Relaxed structures: HfGaAl2

One point defect at a time was put into HfGaAl2: Ga-on-Al antisite; Hf-on-Al antisite; Hf vacancy. The perfect cell has 36 atoms. Its lattice was held, and the atoms relaxed.

HfGaAl2 (I4/mmm), relaxed in r2SCAN+D3(BJ)-ATM:
{"group": "I4/mmm", "cell": {"a": 3.872, "c": 8.974}, "sites": [["Al", "4d", 0, 0.5, 0.25], ["Ga", "2b", 0, 0, 0.5], ["Hf", "2a", 0, 0, 0]]}

A neutral Ga-on-Al antisite in HfGaAl2 (I4/mmm), 36-atom cell, relaxed in r2SCAN:
{"group": "I-4m2", "cell": {"a": 11.659, "c": 9.005}, "sites": [["Al", "2c", 0, 0.5, 0.25], ["Al", "8h", 0.1658, 0.3342, 0.75], ["Al", "8h", 0.1672, 0.3328, 0.25], ["Al", "8i", 0, 0.1663, 0.2497], ["Al", "8i", 0, 0.1668, 0.7499], ["Ga", "2b", 0, 0, 0.5], ["Ga", "2d", 0, 0.5, 0.75], ["Ga", "8g", 0.1665, 0.1665, 0], ["Ga", "8i", 0, 0.3325, 0.4946], ["Hf", "2a", 0, 0, 0], ["Hf", "8g", 0.1669, 0.1669, 0.5], ["Hf", "8i", 0, 0.3339, 0.9995]]}

A neutral Ga-on-Al antisite in HfGaAl2 (I4/mmm), 36-atom cell, relaxed in PBEsol:
{"group": "I-4m2", "cell": {"a": 11.622, "c": 8.975}, "sites": [["Al", "2b", 0, 0, 0.5], ["Al", "8g", 0.1657, 0.1657, 0], ["Al", "8g", 0.1672, 0.1672, 0.5], ["Al", "8i", 0, 0.3332, 0], ["Al", "8i", 0, 0.3336, 0.4998], ["Ga", "2a", 0, 0, 0], ["Ga", "2d", 0, 0.5, 0.75], ["Ga", "8h", 0.1665, 0.3335, 0.25], ["Ga", "8i", 0, 0.1674, 0.7462], ["Hf", "2c", 0, 0.5, 0.25], ["Hf", "8h", 0.1669, 0.3331, 0.75], ["Hf", "8i", 0, 0.1661, 0.2496]]}

A neutral Ga-on-Al antisite in HfGaAl2 (I4/mmm), 36-atom cell, relaxed in r2SCAN+D3(BJ)-ATM:
{"group": "I-4m2", "cell": {"a": 11.616, "c": 8.974}, "sites": [["Al", "2c", 0, 0.5, 0.25], ["Al", "8h", 0.1657, 0.3343, 0.75], ["Al", "8h", 0.1672, 0.3328, 0.25], ["Al", "8i", 0, 0.1663, 0.2497], ["Al", "8i", 0, 0.1668, 0.7499], ["Ga", "2b", 0, 0, 0.5], ["Ga", "2d", 0, 0.5, 0.75], ["Ga", "8g", 0.1665, 0.1665, 0], ["Ga", "8i", 0, 0.3325, 0.4947], ["Hf", "2a", 0, 0, 0], ["Hf", "8g", 0.1669, 0.1669, 0.5], ["Hf", "8i", 0, 0.3339, 0.9996]]}

A neutral Hf-on-Al antisite in HfGaAl2 (I4/mmm), 36-atom cell, relaxed in r2SCAN:
{"group": "I-4m2", "cell": {"a": 11.659, "c": 9.005}, "sites": [["Al", "2a", 0, 0, 0], ["Al", "8g", 0.1648, 0.1648, 0], ["Al", "8g", 0.1725, 0.1725, 0.5], ["Al", "8i", 0, 0.3319, 0.4991], ["Al", "8i", 0, 0.3338, 0.9979], ["Ga", "2c", 0, 0.5, 0.25], ["Ga", "8h", 0.1674, 0.3326, 0.75], ["Ga", "8i", 0, 0.1657, 0.2487], ["Hf", "2b", 0, 0, 0.5], ["Hf", "2d", 0, 0.5, 0.75], ["Hf", "8h", 0.1653, 0.3347, 0.25], ["Hf", "8i", 0, 0.1689, 0.7516]]}

A neutral Hf-on-Al antisite in HfGaAl2 (I4/mmm), 36-atom cell, relaxed in PBEsol:
{"group": "I-4m2", "cell": {"a": 11.622, "c": 8.975}, "sites": [["Al", "2d", 0, 0.5, 0.75], ["Al", "8h", 0.1648, 0.3352, 0.75], ["Al", "8h", 0.1722, 0.3278, 0.25], ["Al", "8i", 0, 0.1663, 0.7478], ["Al", "8i", 0, 0.1678, 0.2492], ["Ga", "2a", 0, 0, 0], ["Ga", "8g", 0.1674, 0.1674, 0.5], ["Ga", "8i", 0, 0.3341, 0.9998], ["Hf", "2b", 0, 0, 0.5], ["Hf", "2c", 0, 0.5, 0.25], ["Hf", "8g", 0.1654, 0.1654, 0], ["Hf", "8i", 0, 0.3315, 0.5013]]}

A neutral Hf-on-Al antisite in HfGaAl2 (I4/mmm), 36-atom cell, relaxed in r2SCAN+D3(BJ)-ATM:
{"group": "I-4m2", "cell": {"a": 11.616, "c": 8.974}, "sites": [["Al", "2a", 0, 0, 0], ["Al", "8g", 0.1648, 0.1648, 0], ["Al", "8g", 0.1725, 0.1725, 0.5], ["Al", "8i", 0, 0.3318, 0.4991], ["Al", "8i", 0, 0.3339, 0.9979], ["Ga", "2c", 0, 0.5, 0.25], ["Ga", "8h", 0.1674, 0.3326, 0.75], ["Ga", "8i", 0, 0.1657, 0.2485], ["Hf", "2b", 0, 0, 0.5], ["Hf", "2d", 0, 0.5, 0.75], ["Hf", "8h", 0.1654, 0.3346, 0.25], ["Hf", "8i", 0, 0.1689, 0.7516]]}

A neutral Hf vacancy in HfGaAl2 (I4/mmm), 36-atom cell, relaxed in r2SCAN:
{"group": "I4/mmm", "cell": {"a": 11.659, "c": 9.005}, "sites": [["Al", "4d", 0, 0.5, 0.25], ["Al", "16k", 0.1673, 0.3327, 0.25], ["Al", "16n", 0, 0.1698, 0.2493], ["Ga", "2b", 0, 0, 0.5], ["Ga", "8h", 0.1542, 0.1542, 0], ["Ga", "8j", 0, "1/3", 0.5], ["Hf", "8h", 0.167, 0.167, 0.5], ["Hf", "8i", 0, 0.3338, 0]]}

A neutral Hf vacancy in HfGaAl2 (I4/mmm), 36-atom cell, relaxed in PBEsol:
{"group": "I4/mmm", "cell": {"a": 11.622, "c": 8.975}, "sites": [["Al", "4d", 0, 0.5, 0.25], ["Al", "16k", 0.1672, 0.3328, 0.25], ["Al", "16n", 0, 0.1697, 0.2499], ["Ga", "2b", 0, 0, 0.5], ["Ga", "8h", 0.1539, 0.1539, 0], ["Ga", "8j", 0, 0.3333, 0.5], ["Hf", "8h", 0.1672, 0.1672, 0.5], ["Hf", "8i", 0, 0.3338, 0]]}

A neutral Hf vacancy in HfGaAl2 (I4/mmm), 36-atom cell, relaxed in r2SCAN+D3(BJ)-ATM:
{"group": "I4/mmm", "cell": {"a": 11.616, "c": 8.974}, "sites": [["Al", "4d", 0, 0.5, 0.25], ["Al", "16k", 0.1672, 0.3328, 0.25], ["Al", "16n", 0, 0.1696, 0.2493], ["Ga", "2b", 0, 0, 0.5], ["Ga", "8h", 0.1538, 0.1538, 0], ["Ga", "8j", 0, 0.3333, 0.5], ["Hf", "8h", 0.1672, 0.1672, 0.5], ["Hf", "8i", 0, 0.3337, 0]]}
